Relaxed surfaces of MgC2S2O6F6 (R-3)

Miller indices refer to the conventional cell with roughly a = 5.0 Å, c = 31.0 Å. A slab's termination, or an adsorbate's site, needn't be the most stable one. Unless it was free, the lattice is the bulk crystal's, which may come from another functional.

A (01-12) slab (6 C, 18 F, 3 Mg, 18 O and 6 S atoms), relaxed in r2SCAN+D3(BJ):
51
Lattice="4.9798 0 0 0 10.5996 0 0 0 26.3051" pbc="T T F"
S 2.569 7.05 7.178
F 1.29 1.53 7.355
O 3.877 7.721 7.385
F 2.968 5.499 7.553
C 0.504 0.677 7.943
O 0.617 10.101 7.872
O 1.68 7.351 8.327
F 4.563 1.32 8.598
Mg 0.024 8.252 8.945
F 0.749 4.066 9.723
O 3.442 9.427 9.692
O 4.461 6.707 10.173
F 2.015 1.325 10.369
O 1.142 9.152 10.48
F 3.737 3.832 10.55
C 0.002 4.224 10.809
S 2.529 9.411 10.819
S 0 5.995 11.324
C 2.508 0.57 11.364
F 3.74 0.978 11.641
O 1.392 6.274 11.626
F 0.498 3.481 11.797
O 3.016 8.69 11.979
F 1.739 0.714 12.434
O 4.106 6.013 12.484
Mg 2.49 7.09 13.153
O 0.874 8.168 13.821
F 3.24 2.867 13.871
O 1.964 5.491 14.326
F 4.482 0.1 14.508
F 1.239 2.603 14.665
O 3.588 7.907 14.679
C 2.472 3.011 14.941
S 0 8.186 14.981
S 2.451 4.769 15.486
C 4.978 9.956 15.496
O 3.838 5.029 15.825
F 1.242 10.349 15.755
F 2.965 2.256 15.936
O 0.519 7.474 16.132
O 1.538 4.754 16.613
F 4.231 10.114 16.582
Mg 4.956 5.929 17.36
F 0.417 2.261 17.707
O 3.3 6.83 17.978
C 4.476 2.904 18.363
O 4.363 4.08 18.433
F 2.011 8.681 18.752
F 3.69 2.051 18.95
O 1.103 6.46 18.921
S 2.411 7.131 19.127

A (0001) slab (2 C, 6 F, 1 Mg, 6 O and 2 S atoms), relaxed in r2SCAN+D3(BJ):
17
Lattice="4.9798 0 0 -2.4899 4.3126 0 0 0 22.0318" pbc="T T F"
F 3.732 0.114 7.156
F 0.722 1.023 7.156
F 3.015 3.175 7.156
C 0 0 7.601
S 0 0 9.446
O -0.528 1.306 9.799
O 1.623 3.203 9.799
O -1.095 4.117 9.799
Mg 0 2.875 11.016
O 3.018 0.132 12.233
O 1.095 1.633 12.233
O 3.357 2.547 12.233
S 2.49 1.438 12.586
C 2.49 1.438 14.431
F 1.768 0.414 14.875
F 3.737 1.324 14.875
F 1.965 2.575 14.875

A (2-1-16) slab (10 C, 30 F, 5 Mg, 30 O and 10 S atoms), relaxed in r2SCAN+D3(BJ):
85
Lattice="8.6252 0 0 2.8751 11.3527 0 0 0 24.7515" pbc="T T F"
F 9.662 7.318 6.151
S 7.083 0.766 7.171
C 9.113 7.851 7.194
O 8.363 8.772 7.158
O 3.213 8.752 7.484
O 5.801 0.121 7.571
F 6.755 2.31 7.62
O 5.617 9.127 7.727
F 1.872 3.26 7.838
F 4.032 3.328 8.017
O 8.141 0.415 8.136
Mg 7.201 10.307 8.066
O 3.103 0.556 8.312
F 9.456 7.207 8.262
F 4.706 6.343 8.36
S 4.313 8.934 8.383
C 2.898 3.142 8.675
C 4.514 7.315 9.25
S 2.883 1.458 9.434
O 4.116 9.862 9.491
F 2.786 4.056 9.636
F 3.406 7.055 9.944
O 1.57 1.355 10.04
O 7.536 9.785 9.955
Mg 8.604 0.018 10.05
F 6.137 4.245 10.101
F 5.552 7.348 10.085
O 9.944 9.959 10.238
F 8.297 4.352 10.271
O 3.987 1.479 10.379
O 7.389 1.572 10.657
C 7.163 4.163 10.94
F 8.73 7.296 10.916
S 8.652 9.904 10.89
S 7.179 2.504 11.747
C 8.623 8.293 11.788
F 7.042 5.102 11.875
O 8.449 10.889 11.932
F 1.861 5.292 12.111
O 3.231 10.954 12.052
F 4.022 5.356 12.302
Mg 4.313 1.092 12.376
O 5.863 2.415 12.359
F 7.478 8.181 12.449
O 5.637 11.122 12.392
F 9.639 8.245 12.64
O 8.27 2.583 12.699
O 3.051 2.648 12.819
F 4.459 8.435 12.876
C 2.877 5.244 12.964
S 4.322 11.033 13.005
F 2.77 6.241 13.836
C 4.337 9.374 13.811
S 2.849 3.633 13.862
O 1.236 0.612 14.095
O 4.638 0.705 14.373
O 1.556 3.578 14.513
F 3.203 9.185 14.48
O 7.055 0.83 14.712
Mg 8.647 2.166 14.701
F 5.949 6.189 14.667
F 5.363 9.292 14.651
O 3.964 3.752 14.796
F 8.094 6.482 14.807
F 8.714 9.481 15.116
S 5.742 0.726 15.317
O 7.385 3.675 15.26
C 6.986 6.222 15.502
C 8.603 10.395 16.076
O 5.523 1.628 16.44
S 7.187 4.603 16.369
F 6.794 7.194 16.391
F 2.044 6.33 16.49
O 0.484 1.77 16.615
Mg 4.299 3.23 16.685
F 7.469 10.209 16.735
F 9.628 10.277 16.914
O 5.884 4.41 17.024
F 4.745 11.227 17.132
O 2.824 2.063 17.181
O 8.287 4.785 17.267
S 1.542 1.419 17.581
O 3.137 4.765 17.594
C 2.387 5.686 17.558
F 1.839 6.219 18.6

A (0001) slab (4 C, 12 F, 2 Mg, 12 O and 4 S atoms), relaxed in r2SCAN+D3(BJ) with the first 18 atoms held:
34
Lattice="4.9798 0 0 -2.4899 4.3126 0 0 0 32.2341" pbc="T T F"
Mg 0 2.875 11.016
O 3.017 0.131 12.232
O 1.095 1.634 12.232
O 3.358 2.547 12.232
S 2.49 1.438 12.585
C 2.49 1.438 14.429
F 1.75 0.427 14.872
F 3.735 1.302 14.872
F 1.985 2.584 14.872
F 0.505 1.729 17.362
F -1.246 3.011 17.362
F 0.74 3.886 17.362
C 0 2.875 17.806
S 0 2.875 19.649
O -0.868 1.766 20.002
O 1.394 2.678 20.002
O -0.527 4.181 20.002
Mg 2.49 1.438 21.218
F 3.733 0.113 7.157
F 0.722 1.024 7.157
F 3.016 3.176 7.157
C 0 0 7.602
S 0 0 9.447
O -0.528 1.306 9.8
O 1.623 3.203 9.8
O -1.095 4.117 9.8
O 3.585 0.196 22.434
O 0.867 1.11 22.434
O 3.018 3.007 22.434
S 0 0 22.787
C 0 0 24.632
F -0.526 1.137 25.077
F 1.768 3.289 25.077
F -1.243 4.199 25.077
